Relaxed structures from a DFT study of interstitial H in amorphous In-Zn oxide (In:Zn = 1:1)

They can include metastable forms and reference structures, such as a clean host or a free molecule. Learned potentials proposed many of the starting structures, and made any amorphous part.

A periodic cell (HIn36O90Zn36, charge -1), relaxed in HSE06:
163
Lattice="12.8149 0 0 0 12.8149 0 0 0 12.8149" pbc="T T T"
O 1.84 2.115 0.044
O 2.51 8.69 0.163
O 1.199 11.533 0.444
O 11.22 11.883 0.353
Zn 4.438 8.498 0.619
In 9.711 10.415 0.685
O 6.583 1.678 0.776
In 5.403 12.394 0.91
O 8.961 3.848 1.07
Zn 7.591 5.174 1.281
In 4.657 5.445 1.314
O 0.647 6.359 1.339
Zn 11.761 1.931 1.376
O 3.862 3.499 1.468
O 11.627 3.854 1.497
O 8.256 6.976 1.493
In 10.385 7.113 1.559
O 4.225 10.208 1.611
Zn 12.697 12.275 1.632
In 8.312 0.796 1.685
Zn 2.213 10.342 1.658
O 5.483 7.377 1.771
O 10.747 9.057 1.899
In 2.317 2.054 2.148
O 8.892 11.677 2.196
O 0.408 1.182 2.383
In 5.584 2.499 2.444
O 4.101 0.993 2.495
O 10.134 1.474 2.482
O 6.224 4.541 2.523
H 4.435 10.043 2.545
Zn 1.615 7.261 2.744
Zn 7.004 11.187 2.705
Zn 7.182 7.902 2.819
In 9.856 3.564 2.943
In 12.701 4.953 2.863
O 1.179 9.106 2.946
O 3.36 6.208 2.988
O 10.699 5.884 3.127
O 12.054 11.47 3.201
O 1.517 3.586 3.332
Zn 12.043 9.536 3.319
O 7.241 1.551 3.424
O 2.482 11.592 3.503
Zn 4.643 7.476 3.641
O 7.469 9.568 3.708
Zn 10.442 12.613 3.651
Zn 4 12.702 4.129
O 11.542 3.503 4.163
Zn 0.106 2.157 4.325
O 0.837 6.14 4.309
O 4.191 9.156 4.33
O 8.538 4.428 4.417
In 2.795 4.778 4.422
Zn 2.392 9.804 4.363
O 5.911 11.858 4.353
In 6.423 4.885 4.527
O 6.393 6.988 4.451
O 4.644 3.728 4.648
In 0.683 12.181 4.576
Zn 9.743 6.101 4.748
O 1.645 1.173 4.928
O 11.732 0.554 5.028
O 11.139 9.628 5.069
In 9.117 9.866 5.116
O 9.122 12.185 5.134
In 7.283 0.461 5.234
In 5.739 10.03 5.375
O 9.157 7.666 5.698
O 1.173 10.469 5.741
O 4.295 0.84 5.896
Zn 11.27 3.591 6.067
Zn 5.07 2.602 6.174
O 7.101 2.314 6.275
O 2.732 5.688 6.293
In 0.573 5.933 6.388
O 0.269 3.869 6.503
In 8.503 3.863 6.547
O 10.234 5.217 6.473
In 7.19 7.371 6.482
Zn 12.415 9.541 6.521
O 7.507 9.732 6.47
Zn 2.436 1.073 6.622
O 6.755 5.21 6.564
In 10.622 0.261 6.743
O 10.095 2.327 7.032
O 4.548 10.648 7.005
O 12.325 7.592 7.127
Zn 2.543 10.483 7.212
Zn 3.659 7.201 7.319
O 5.4 8.03 7.264
O 6.874 12.692 7.295
Zn 4.85 12.494 7.381
In 10.315 7.036 7.591
O 2.407 8.621 7.736
O 9.838 11.419 7.744
O 12.408 0.632 7.838
Zn 0.256 2.446 7.849
Zn 7.917 11.178 7.838
O 2.252 2.684 7.937
O 2.421 12.344 7.851
O 5.147 2.984 8.106
Zn 2.557 4.631 8.081
Zn 5.669 4.89 8.175
O 8.256 6.849 8.228
O 12.722 10.179 8.387
In 6.905 1.763 8.499
O 0.979 5.785 8.549
Zn 5.316 9.562 8.451
O 8.28 3.721 8.61
O 3.996 5.788 8.691
In 0.923 7.936 8.961
O 10.176 8.665 9.039
In 0.738 12.221 9.078
O 4.955 0.503 9.16
In 9.97 2.599 9.262
O 7.179 9.951 9.303
In 10.875 10.573 9.286
O 8.759 0.917 9.359
In 3.522 1.938 9.37
O 12.013 3.059 9.448
Zn 8.244 8.394 9.378
O 10.652 5.958 9.473
Zn 12.369 5.057 9.633
In 8.43 5.436 9.88
O 6.263 5.43 9.999
O 4.607 10.224 10.212
O 1.677 1.018 10.362
O 11.706 12.144 10.429
O 2.674 7.592 10.461
In 4.469 6.484 10.648
O 1.4 10.832 10.618
Zn 4.783 12.204 10.649
O 6.739 2.243 10.663
O 3.764 3.43 10.73
Zn 7.74 0.431 10.949
In 10.745 7.624 10.914
O 0.056 7.73 10.855
Zn 5.635 3.809 10.954
O 8.538 7.26 10.991
O 9.404 3.846 11.071
In 2.881 9.549 11.109
In 0.512 2.565 11.181
In 6.534 9.972 11.307
O 0.223 4.647 11.493
O 10.799 9.67 11.595
O 6.511 11.99 11.623
Zn 10.694 0.41 11.793
O 5.603 8.06 11.813
In 12.561 10.758 11.888
Zn 2.139 0.203 12.201
O 11.613 2.078 12.226
In 1.411 6.739 12.235
In 7.864 2.91 12.329
O 3.893 12.367 12.318
O 8.936 0.958 12.414
In 10.996 4.3 12.404
O 3.397 5.713 12.401
Zn 3.119 3.591 12.482
O 10.759 6.349 12.563
Zn 7.503 7.632 12.588
O 6.336 4.636 12.656
O 7.933 9.571 12.796
